Relaxed structures from a DFT study of these cases:
- an O vacancy with 2 N in place of 2 O beside it near the interface of amorphous Al2O3 on amorphous InGaZnO4
- an O vacancy near the interface of amorphous Al2O3 on amorphous InGaZnO4

They can include metastable forms and reference structures, such as a clean host or a free molecule. Learned potentials proposed many of the starting structures, and made any amorphous part.

A periodic cell (Al52Ga20In20N2O155Zn20, charge +2), relaxed in r2SCAN:
269
Lattice="11 0 0 0 11 0 0 0 25.6374" pbc="T T T"
O 0.266 9.897 0.204
Ga 8.304 3.689 0.305
O 7.562 9.461 0.261
O 5.546 7.135 0.379
In 2.555 3.926 0.475
Zn 6.936 0.237 0.73
Zn 3.567 0.533 0.672
Ga 5.669 5.3 1.012
O 8.886 5.314 1.024
In 3.515 7.488 1.104
O 1.358 7.709 1.125
In 9.416 9.086 1.065
O 5.938 3.27 1.171
In 10.906 6.116 1.164
O 3.818 5.353 1.317
O 3.108 2.206 1.627
O 9.125 2.641 1.611
O 3.332 9.804 1.579
O 0.422 0.932 1.725
Zn 0.024 2.861 1.656
Zn 1.452 9.669 1.823
O 0.908 4.475 2.179
O 5.799 0.32 2.365
O 8.762 10.62 2.436
O 9.631 7.514 2.515
Ga 5.802 2.154 2.575
O 6.358 5.638 2.791
Zn 8.389 5.821 2.895
Ga 10.339 0.31 3.07
O 4.296 7.707 3.075
Ga 2.842 2.043 3.426
Zn 8.862 2.902 3.502
O 0.37 9.73 3.467
In 4.246 9.901 3.478
O 1.058 6.731 3.698
O 7.165 2.121 3.822
O 4.586 2.722 3.877
Zn 4.967 4.743 3.91
Ga 10.725 7.978 3.949
Ga 1.338 4.892 3.964
O 2.883 0.38 4.14
In 7.339 10.956 4.137
O 9.318 4.606 4.207
O 1.632 3.029 4.347
Zn 2.868 7.146 4.288
In 6.002 7.361 4.326
O 10.117 1.498 4.458
O 5.987 9.426 4.474
O 3.2 5.216 4.57
O 7.905 6.959 4.983
Zn 1.565 10.22 5.014
O 2.938 8.872 5.113
O 8.764 10.106 5.433
Ga 5.686 2.484 5.5
O 6.133 4.296 5.492
Zn 0.145 2.97 5.649
O 10.652 8.161 5.745
O 6.532 0.942 5.943
O 0.843 4.928 5.895
In 8.25 5.054 5.908
O 5.015 6.863 6.151
In 9.755 0.586 6.442
In 2.796 4.106 6.399
O 4.129 2.399 6.62
In 8.663 8.298 6.567
Zn 0.267 6.564 6.709
O 0.802 10.785 6.716
In 3.833 8.357 6.933
O 9.728 2.665 7.003
Zn 2.724 0.949 7.139
O 1.505 2.567 7.184
O 9.377 6.346 7.335
Zn 5.617 5.413 7.364
O 4.083 10.441 7.393
O 1.712 7.699 7.601
O 7.404 4.486 7.739
O 6.995 8.877 7.726
In 6.253 10.884 7.676
Ga 0.774 9.306 7.856
O 8.366 0.481 8.075
O 3.959 4.562 8.123
In 8.057 2.616 8.428
O 10.051 9.053 8.535
Ga 4.345 2.724 8.593
O 6.046 1.959 8.667
In 0.234 3.111 8.757
Zn 8.494 5.616 8.956
O 4.152 8.315 9.019
O 3.267 1.199 9.168
O 5.921 6.07 9.31
O 1.871 9.777 9.345
Ga 3.821 10.195 9.37
O 10.881 1.219 9.547
In 6.279 8.146 9.525
O 9.42 3.93 9.556
Zn 2.226 7.636 9.578
O 5.685 10.449 9.828
In 9.305 10.964 9.853
Zn 1.559 0.551 10.068
O 1.636 3.932 10.06
Ga 9.977 7.95 10.114
Ga 4.55 5.273 10.236
O 8.325 7.107 10.22
O 4.45 3.407 10.432
O 0.468 6.957 10.374
Zn 6.102 1.41 10.56
O 8.106 1.609 10.567
O 3.149 6.457 10.83
Ga 2.796 2.994 11.235
O 9.921 9.502 11.166
In 9.092 3.151 11.535
In 1.198 5.382 11.595
O 6.06 8.268 11.647
O 3.553 9.444 11.562
O 2.074 1.378 11.71
Zn 7.213 6.353 11.796
O 5.303 5.779 12.029
Ga 4.371 7.472 11.964
Zn 5.449 10.167 12.097
O 5.327 1.148 12.242
O 10.897 3.629 12.284
O 8.043 4.711 12.402
O 2.772 4.205 12.624
Ga 10.191 9.525 13.002
Ga 2.477 9.265 13.061
Ga 1.119 1.168 13.226
O 10.412 0.366 13.312
Zn 4.471 4.596 13.381
O 0.748 8.507 13.428
O 0.548 5.74 13.628
O 3.591 7.846 13.593
O 7.942 2.175 13.697
O 8.775 8.641 13.667
Ga 6.099 1.701 13.812
Al 0.124 4.054 14.011
Al 7.758 4.059 14.027
O 6.297 10.502 14.02
O 2.046 10.777 14.017
O 5.934 3.629 14.161
O 1.024 2.543 14.375
Al 0.685 7.147 14.66
O 9.521 3.82 14.828
Ga 7.619 9.4 14.807
In 9.375 1.283 14.999
O 7.437 5.628 14.965
O 5.132 1.251 15.412
O 4.375 5.873 15.372
Al 3.905 7.694 15.4
Al 5.181 10.423 15.433
O 5.837 8.461 15.476
O 3.619 9.567 15.524
O 2.164 6.92 15.608
O 10.298 7.28 15.765
Al 2.099 10.469 15.803
O 3.176 3.505 15.885
Al 5.943 5.358 15.956
Al 8.702 6.416 15.999
Al 1.515 2.614 16.129
O 0.779 4.375 16.093
Al 2.628 5.209 16.074
N 8.649 10.538 16.056
O 2.299 1.069 16.422
O 0.592 9.648 16.388
O 10.706 1.986 16.547
Al 4.601 2.607 16.469
O 8.194 8.071 16.488
Al 9.83 9.012 16.544
Al 10.08 3.722 16.637
O 7.953 2.268 16.912
O 5.858 3.852 16.888
O 8.819 4.961 17.054
Al 6.498 8.099 17.095
O 5.625 10.194 17.27
O 6.516 6.326 17.355
O 4.104 7.768 17.425
Al 7.985 0.619 17.502
Al 7.47 3.77 17.662
O 2.73 10.188 17.836
O 2.712 5.325 17.869
O 4.235 1.908 18.046
Al 4.208 9.389 18.07
O 1.53 2.681 18.151
Al 1.068 9.542 18.166
Al 2.589 1.072 18.281
N 6.355 0.042 18.358
O 9.944 3.357 18.468
Al 2.946 6.933 18.511
O 10.211 8.995 18.471
Al 10.78 1.79 18.616
O 1.431 7.846 18.565
O 9.275 0.661 18.724
Al 1.471 4.368 18.717
O 0.831 0.233 18.818
O 0.154 5.532 18.832
O 6.754 8.329 18.811
Al 7.212 6.572 19.077
O 8.987 6.668 19.203
Al 10.748 7.25 19.208
O 7.513 4.556 19.274
Al 9.461 4.886 19.279
Al 5.088 1.357 19.522
Al 9.48 10.192 19.661
O 4.563 9.294 19.78
Al 6.382 9.752 19.91
O 3.349 0.741 20.012
O 3.553 6.701 20.156
O 5.979 2.74 20.4
O 1.984 4.235 20.424
O 6.042 6.252 20.37
O 0.411 1.93 20.452
O 8.038 9.952 20.517
Al 0.925 0.203 20.708
O 1.882 9.642 20.707
O 5.865 0.343 20.823
Al 6.183 4.507 20.767
O 0.096 7.351 20.946
O 9.797 4.653 20.996
Al 3.584 10.176 21.043
O 10.412 10.364 21.094
Al 3.001 5.437 21.239
Al 4.994 7.501 21.174
Al 1.291 2.979 21.497
O 6.243 8.732 21.582
O 4.425 4.479 21.714
Al 6.682 1.65 21.755
Al 1.589 8.125 21.765
Al 0.058 5.734 21.882
O 3.535 8.472 22.026
O 8.294 2.34 22.222
O 1.832 6.298 22.235
Al 7.652 9.592 22.195
O 7.179 4.798 22.291
Al 8.86 4.17 22.44
O 1.047 0.383 22.506
O 2.67 2.408 22.502
O 0.497 3.994 22.667
O 3.919 10.953 22.719
Al 4.159 3.226 22.911
Al 10.616 10.208 22.887
O 5.061 6.715 23.008
O 9.101 9.044 23.043
O 7.144 0.119 23.069
O 5.61 2.224 23.107
O 9.758 5.913 23.115
Al 2.491 0.812 23.3
O 0.75 8.806 23.264
Al 6.487 5.809 23.588
Al 4.121 8.103 23.645
Al 5.419 10.981 23.711
Al 8.652 1.622 23.83
Al 9.245 7.423 23.802
O 7.512 7.178 24.144
O 10.023 0.521 24.158
O 9.321 3.508 24.196
O 5.372 9.244 24.249
Al 0.093 3.91 24.35
O 4.064 3.438 24.659
O 2.82 8.024 24.77
O 2.162 0.498 24.956
Al 5.737 2.685 25.03
O 6.53 4.63 24.96
Al 1.023 8.361 25.014
O 7.515 1.983 25.176
O 0.974 5.145 25.218
O 10.24 7.636 25.249
Al 6.541 8.274 25.169
O 5.229 0.849 25.267
O 0.623 2.56 25.345
Al 0.454 0.729 25.491

A periodic cell (Al52Ga20In20N2O155Zn20), relaxed in r2SCAN:
269
Lattice="11 0 0 0 11 0 0 0 25.6374" pbc="T T T"
O 7.571 9.483 0.222
Ga 8.291 3.744 0.305
O 0.261 9.918 0.251
In 2.557 3.942 0.504
Zn 6.924 0.246 0.671
Zn 3.527 0.53 0.654
O 5.702 7.198 0.691
Ga 5.682 5.304 1.073
O 8.963 5.32 1.093
In 3.56 7.509 1.085
O 1.373 7.72 1.139
In 9.402 9.084 1.056
O 5.833 3.217 1.178
In 10.939 6.138 1.156
O 3.827 5.383 1.314
O 3.065 2.184 1.637
O 9.062 2.654 1.611
Zn 10.967 2.886 1.645
O 3.333 9.814 1.593
O 0.389 0.964 1.747
Zn 1.457 9.644 1.848
O 0.916 4.465 2.182
O 5.825 0.269 2.354
O 9.649 7.534 2.527
O 8.794 10.584 2.48
Ga 5.791 2.1 2.569
O 6.377 5.538 2.861
Zn 8.437 5.809 2.949
Ga 10.367 0.286 3.104
O 4.265 7.694 3.098
Ga 2.834 1.995 3.432
Zn 8.843 2.857 3.512
O 0.408 9.72 3.514
In 4.259 9.87 3.489
O 1.056 6.704 3.72
O 7.145 2.075 3.837
O 4.585 2.656 3.886
Zn 4.974 4.667 3.96
Ga 1.325 4.862 3.977
Ga 10.739 7.969 3.964
In 7.37 10.9 4.134
O 2.885 0.337 4.17
O 9.355 4.534 4.246
Zn 2.867 7.107 4.309
In 6.004 7.302 4.28
O 1.633 2.995 4.353
O 10.098 1.449 4.505
O 6.013 9.371 4.462
O 3.199 5.171 4.563
O 7.919 6.877 4.94
Zn 1.587 10.166 5.085
O 2.957 8.824 5.161
Ga 5.74 2.399 5.489
O 6.163 4.218 5.517
O 8.773 10.048 5.466
Zn 0.13 2.909 5.64
O 10.646 8.102 5.764
O 0.844 4.881 5.917
In 8.268 4.987 5.936
O 6.615 0.875 5.968
O 5.055 6.808 6.128
In 2.802 4.001 6.357
In 9.77 0.502 6.514
In 8.644 8.211 6.527
O 4.174 2.299 6.578
Zn 0.279 6.524 6.744
O 0.799 10.696 6.78
O 9.754 2.594 7.036
In 3.888 8.292 6.956
Zn 2.801 0.882 7.137
O 1.522 2.467 7.151
Zn 5.63 5.345 7.354
O 9.366 6.312 7.356
O 4.147 10.369 7.408
O 1.716 7.662 7.655
O 7.034 8.785 7.738
In 6.337 10.81 7.702
O 7.442 4.41 7.759
O 3.978 4.476 8.022
Ga 0.807 9.274 7.994
O 8.437 0.401 8.184
In 8.108 2.552 8.476
Ga 4.425 2.701 8.54
O 6.101 1.897 8.662
In 0.263 3.055 8.73
O 10.14 9.08 8.787
Zn 8.469 5.584 9.008
O 4.224 8.241 9.036
O 3.355 1.194 9.124
O 5.985 6.003 9.266
O 1.972 9.763 9.405
Ga 3.901 10.115 9.386
O 10.952 1.168 9.565
O 9.475 3.903 9.562
Zn 2.302 7.531 9.59
In 6.386 8.049 9.576
O 5.754 10.386 9.814
Zn 1.673 0.579 10.03
O 1.658 3.93 9.998
In 9.389 10.937 10.036
O 8.36 7.035 10.304
Ga 9.982 7.922 10.314
O 4.571 3.395 10.4
Ga 4.768 5.249 10.391
Zn 6.149 1.322 10.548
O 0.527 6.974 10.457
O 8.142 1.607 10.608
O 3.253 6.368 10.813
Ga 2.887 3.051 11.122
O 9.622 9.392 11.449
In 9.141 3.166 11.545
O 2.309 1.406 11.638
In 1.215 5.34 11.596
O 3.618 9.406 11.597
O 6.09 8.227 11.668
Ga 4.388 7.428 11.984
O 5.383 5.777 12.136
Zn 5.505 10.041 12.133
O 5.448 0.953 12.25
O 10.953 3.603 12.303
Zn 7.382 6.475 12.273
O 7.994 4.583 12.464
O 2.754 4.16 12.577
O 10.461 0.638 12.742
Ga 1.165 1.332 13.009
Ga 2.522 9.269 13.088
Ga 10.343 9.786 13.149
O 0.745 8.535 13.356
Zn 4.371 4.636 13.467
O 3.423 7.667 13.516
O 0.494 5.738 13.569
Ga 6.043 1.7 13.78
O 8.269 7.383 13.785
O 7.882 2.05 13.896
O 1.867 10.825 13.883
O 5.827 3.508 14.006
Al 7.644 3.935 14.083
Al 0.053 4.079 14.074
O 6.268 10.046 14.115
O 0.778 2.418 14.384
Ga 7.746 9.009 14.441
Al 0.665 7.165 14.544
In 9.602 1.227 14.761
O 9.418 3.848 14.804
N 9.345 10.056 14.782
O 7.285 5.371 15.125
O 4.061 5.666 15.228
O 3.562 9.531 15.198
O 5.096 1.225 15.349
Al 3.768 7.561 15.338
Al 5.115 10.44 15.394
Al 8.639 6.539 15.542
O 5.622 7.534 15.482
O 2.026 6.917 15.605
O 10.282 7.338 15.618
Al 2.104 10.49 15.649
O 3.03 3.426 15.773
O 0.675 4.347 15.932
Al 5.704 5.732 15.905
Al 2.437 5.132 16.003
Al 1.401 2.591 16.102
O 2.211 1.052 16.334
O 8.102 8.251 16.279
Al 9.938 8.984 16.291
O 0.664 9.649 16.291
Al 4.56 2.729 16.36
O 10.54 1.984 16.552
Al 9.786 3.715 16.644
O 5.667 4.083 16.774
O 5.549 9.707 16.902
O 8.937 5.3 17.031
Al 6.459 8.135 17
O 8.068 2.9 17.152
O 3.85 7.7 17.36
Al 7.276 4.509 17.49
O 6.558 6.319 17.493
O 2.809 10.235 17.725
O 2.446 5.283 17.787
O 4.205 2.037 17.931
Al 4.214 9.296 17.971
Al 1.082 9.656 18.03
Al 7.825 1.501 18.147
O 1.525 2.67 18.052
Al 2.635 1.128 18.169
O 10.113 9.177 18.302
Al 2.67 6.905 18.39
O 10.296 3.609 18.47
N 6.451 0.562 18.587
Al 10.893 1.873 18.604
O 1.327 8.029 18.594
Al 1.157 4.369 18.672
O 0.87 0.254 18.779
O 9.34 0.914 18.774
O 6.728 8.469 18.759
O 0.127 5.805 18.92
Al 9.442 5.106 19.219
Al 7.203 6.772 19.186
O 7.531 4.749 19.284
Al 10.677 7.484 19.269
Al 5.114 1.55 19.425
O 8.947 6.898 19.36
Al 9.45 10.336 19.581
O 4.57 9.348 19.721
Al 6.408 10.06 19.706
O 3.317 0.935 19.908
O 3.436 6.751 19.973
O 0.45 1.952 20.41
O 1.885 4.27 20.354
O 5.946 6.376 20.385
O 5.968 2.845 20.468
O 8.005 10.129 20.5
Al 0.987 0.226 20.677
Al 6.148 4.631 20.806
Al 4.869 7.781 20.799
O 2.092 9.792 20.847
O 5.553 0.379 20.925
O 9.767 4.739 20.941
O 0.103 7.532 20.996
O 10.467 10.346 20.987
Al 3.783 10.532 20.964
Al 2.942 5.5 21.104
Al 1.288 3.015 21.477
O 6.196 8.737 21.586
O 4.362 4.596 21.681
Al 6.572 1.681 21.811
Al 0.033 5.823 21.809
Al 1.674 8.202 21.777
O 3.591 8.216 22.041
Al 7.584 9.615 22.136
O 8.253 2.347 22.23
O 1.786 6.296 22.172
O 7.19 4.862 22.313
Al 8.877 4.199 22.393
O 0.968 0.497 22.492
O 2.673 2.464 22.508
O 0.405 3.972 22.636
Al 10.599 10.245 22.819
O 3.849 10.938 22.782
Al 4.127 3.37 22.933
O 7.01 0.117 23.03
O 9.072 9.088 22.971
O 5.6 2.406 23.139
O 9.773 5.96 23.09
Al 2.435 0.854 23.298
O 0.773 8.893 23.272
Al 6.581 5.768 23.721
O 5.025 6.45 23.663
Al 4.141 7.919 23.663
Al 5.351 10.834 23.741
Al 8.663 1.692 23.849
Al 9.267 7.48 23.764
O 9.986 0.528 24.163
O 9.293 3.541 24.2
O 7.578 7.175 24.214
Al 0.081 3.926 24.332
O 5.335 9.142 24.296
O 4.042 3.47 24.7
O 2.812 8.052 24.781
O 2.112 0.529 24.955
Al 5.7 2.645 25.03
Al 1.033 8.411 25.012
O 6.685 4.61 25.107
O 5.186 0.813 25.234
O 7.49 1.953 25.181
O 0.983 5.139 25.213
O 10.265 7.672 25.223
Al 6.543 8.225 25.216
O 0.558 2.571 25.352
Al 0.411 0.742 25.502

A periodic cell (Al52Ga20In20N2O155Zn20), relaxed in r2SCAN:
269
Lattice="11 0 0 0 11 0 0 0 25.6374" pbc="T T T"
O 7.596 9.479 0.24
Ga 8.296 3.722 0.317
O 0.271 9.91 0.256
In 2.568 3.941 0.516
Zn 6.922 0.235 0.68
Zn 3.546 0.52 0.663
O 5.712 7.187 0.675
Ga 5.699 5.298 1.09
O 8.986 5.302 1.074
In 3.578 7.506 1.101
O 1.39 7.712 1.137
In 9.422 9.08 1.09
O 5.861 3.208 1.195
In 10.959 6.127 1.151
O 3.844 5.379 1.326
O 3.081 2.18 1.626
O 9.059 2.636 1.629
O 3.359 9.791 1.582
Zn 10.964 2.872 1.656
O 0.39 0.952 1.761
Zn 1.483 9.643 1.844
O 0.931 4.447 2.171
O 5.819 0.26 2.337
O 9.678 7.504 2.527
Ga 5.821 2.079 2.583
O 8.82 10.546 2.553
O 6.413 5.544 2.866
Zn 8.461 5.786 2.931
Ga 10.395 0.278 3.145
O 4.333 7.694 3.103
Ga 2.87 1.991 3.422
Zn 8.859 2.823 3.54
O 0.435 9.7 3.501
In 4.319 9.873 3.469
O 1.116 6.693 3.691
O 7.161 2.03 3.862
O 4.614 2.651 3.89
Zn 5.011 4.669 3.967
Ga 1.36 4.85 3.958
Ga 10.785 7.939 3.953
O 2.925 0.325 4.13
O 9.348 4.524 4.23
In 7.449 10.899 4.245
O 1.662 2.977 4.342
Zn 2.923 7.102 4.313
In 6.07 7.325 4.306
O 10.106 1.435 4.542
O 6.057 9.398 4.487
O 3.227 5.16 4.551
O 7.97 6.916 4.984
Zn 1.633 10.158 5.037
O 3.013 8.828 5.145
Ga 5.754 2.383 5.509
O 6.179 4.201 5.516
Zn 0.129 2.878 5.622
O 8.834 10.078 5.607
O 10.724 8.085 5.744
O 0.848 4.847 5.87
In 8.27 5.002 5.92
O 6.687 0.913 6.059
O 5.084 6.789 6.121
In 2.805 3.973 6.322
O 4.166 2.268 6.566
In 8.756 8.226 6.64
In 9.829 0.49 6.704
Zn 0.324 6.487 6.71
O 0.896 10.706 6.749
In 3.953 8.3 6.941
Zn 2.786 0.852 7.123
O 1.512 2.474 7.145
O 9.743 2.597 7.057
O 9.425 6.248 7.326
Zn 5.615 5.33 7.366
O 4.188 10.367 7.423
O 1.816 7.594 7.584
O 7.025 8.786 7.747
O 7.428 4.43 7.751
In 6.373 10.821 7.78
Ga 0.865 9.194 7.854
O 3.953 4.457 8.006
O 8.447 0.418 8.37
O 10.15 8.879 8.439
In 8.077 2.576 8.475
Ga 4.377 2.691 8.533
O 6.068 1.927 8.681
In 0.262 3.099 8.712
Zn 8.472 5.6 8.958
O 4.226 8.233 9.038
O 3.32 1.183 9.113
O 5.944 5.979 9.287
O 1.944 9.72 9.334
O 10.935 1.17 9.445
Ga 3.879 10.101 9.382
O 9.477 3.952 9.539
Zn 2.301 7.489 9.539
In 6.356 8.034 9.558
O 5.704 10.43 9.88
Zn 1.629 0.534 9.952
O 1.626 3.946 10.023
Ga 10.002 7.946 10.073
O 8.358 7.079 10.207
In 9.37 0.217 10.348
O 4.51 3.376 10.422
Ga 4.737 5.236 10.425
O 0.507 6.951 10.377
Zn 6.041 1.424 10.576
O 8.038 1.818 10.687
O 3.209 6.363 10.827
Ga 2.819 3.027 11.152
O 9.781 9.408 11.195
In 9.075 3.399 11.531
O 2.172 1.385 11.592
In 1.198 5.366 11.601
O 3.56 9.402 11.57
O 6.05 8.238 11.655
Ga 4.358 7.432 11.988
O 5.343 5.793 12.149
Zn 5.453 10.082 12.109
Zn 7.517 6.73 12.171
O 5.42 1.012 12.301
O 10.909 3.593 12.325
O 8.054 4.848 12.517
O 10.301 0.496 12.633
O 2.715 4.139 12.611
Ga 0.998 1.22 12.934
Ga 2.389 9.227 13
Ga 10.021 9.46 13.09
O 8.528 8.074 13.264
O 0.644 8.484 13.377
Zn 4.351 4.653 13.452
O 3.372 7.7 13.516
O 0.468 5.72 13.58
Ga 6.081 1.799 13.787
O 7.922 2.165 13.846
O 1.831 10.793 13.828
O 5.895 3.627 14.018
Al 0.037 4.058 14.095
Al 7.698 4.082 14.085
O 6.211 10.091 14.116
O 0.664 2.308 14.362
Ga 7.703 9.124 14.509
Al 0.632 7.131 14.574
In 9.594 1.212 14.709
O 9.407 3.902 14.888
N 9.325 10.117 14.888
O 7.398 5.594 15.07
O 4.075 5.68 15.232
O 3.548 9.551 15.245
Al 3.749 7.586 15.334
O 5.133 1.284 15.353
Al 5.078 10.491 15.401
O 5.614 7.557 15.467
O 2.014 6.901 15.617
Al 2.067 10.489 15.573
O 10.242 7.315 15.675
O 3.041 3.402 15.752
Al 5.752 5.755 15.848
O 0.717 4.308 15.893
Al 2.454 5.113 15.993
Al 8.68 6.48 15.961
Al 1.393 2.555 16.078
O 2.219 1.022 16.32
O 8.072 8.217 16.263
Al 9.961 9.028 16.315
O 0.698 9.618 16.302
Al 4.566 2.737 16.368
O 10.531 1.955 16.574
Al 9.741 3.611 16.702
O 5.703 4.102 16.722
O 5.558 9.728 16.89
Al 6.42 8.141 17.002
O 8.032 2.86 17.224
O 8.924 5.203 17.192
O 3.88 7.708 17.374
O 6.613 6.307 17.479
Al 7.214 4.442 17.609
O 2.461 5.268 17.782
O 2.837 10.254 17.798
O 4.222 2.054 17.944
O 1.535 2.647 18.043
Al 4.239 9.315 17.986
Al 1.133 9.646 18.038
Al 2.652 1.12 18.172
Al 7.815 1.429 18.179
O 10.114 9.152 18.298
Al 2.694 6.894 18.387
O 10.304 3.567 18.503
N 6.427 0.52 18.622
Al 10.904 1.84 18.616
O 1.342 8.01 18.59
Al 1.171 4.347 18.67
O 0.862 0.231 18.791
O 9.344 0.881 18.791
O 6.714 8.458 18.756
O 0.123 5.783 18.888
Al 9.449 5.082 19.232
Al 7.2 6.778 19.213
O 8.95 6.884 19.343
Al 10.697 7.463 19.266
O 7.499 4.739 19.354
Al 5.11 1.537 19.453
Al 9.469 10.305 19.593
O 4.571 9.338 19.742
Al 6.402 10.028 19.764
O 3.326 0.939 19.922
O 3.438 6.739 19.979
O 0.465 1.934 20.419
O 1.886 4.261 20.356
O 5.94 6.377 20.402
O 5.967 2.836 20.479
O 8.022 10.109 20.51
Al 0.992 0.21 20.691
Al 6.141 4.627 20.84
Al 4.862 7.776 20.813
O 2.098 9.78 20.853
O 5.553 0.372 20.957
O 9.771 4.738 20.951
O 0.116 7.507 20.99
O 10.479 10.322 21.002
Al 3.782 10.527 20.978
Al 2.945 5.489 21.111
Al 1.297 3.003 21.485
O 6.212 8.749 21.56
O 4.363 4.583 21.687
Al 6.578 1.677 21.823
Al 0.043 5.808 21.829
Al 1.682 8.191 21.788
O 3.598 8.211 22.053
O 8.26 2.34 22.232
O 1.796 6.285 22.183
Al 7.601 9.609 22.152
O 7.196 4.857 22.331
Al 8.88 4.191 22.406
O 0.977 0.484 22.502
O 2.678 2.457 22.522
O 0.412 3.964 22.639
Al 10.609 10.234 22.837
O 3.849 10.927 22.796
Al 4.132 3.363 22.949
O 7.027 0.112 23.039
O 9.084 9.075 22.984
O 5.609 2.403 23.148
O 9.782 5.953 23.102
Al 2.44 0.847 23.315
O 0.781 8.877 23.277
O 5.035 6.441 23.64
Al 6.588 5.763 23.74
Al 4.155 7.912 23.674
Al 5.36 10.832 23.743
Al 9.28 7.471 23.784
Al 8.67 1.68 23.853
O 9.992 0.515 24.167
O 9.3 3.528 24.199
O 7.588 7.171 24.221
Al 0.087 3.911 24.339
O 5.362 9.136 24.288
O 4.054 3.468 24.712
O 2.829 8.047 24.788
O 2.118 0.522 24.971
Al 5.711 2.643 25.044
Al 1.047 8.402 25.022
O 6.689 4.6 25.116
O 5.196 0.81 25.231
O 7.501 1.945 25.186
O 1 5.127 25.206
O 10.278 7.666 25.235
Al 6.565 8.228 25.227
O 0.552 2.558 25.36
Al 0.417 0.733 25.519
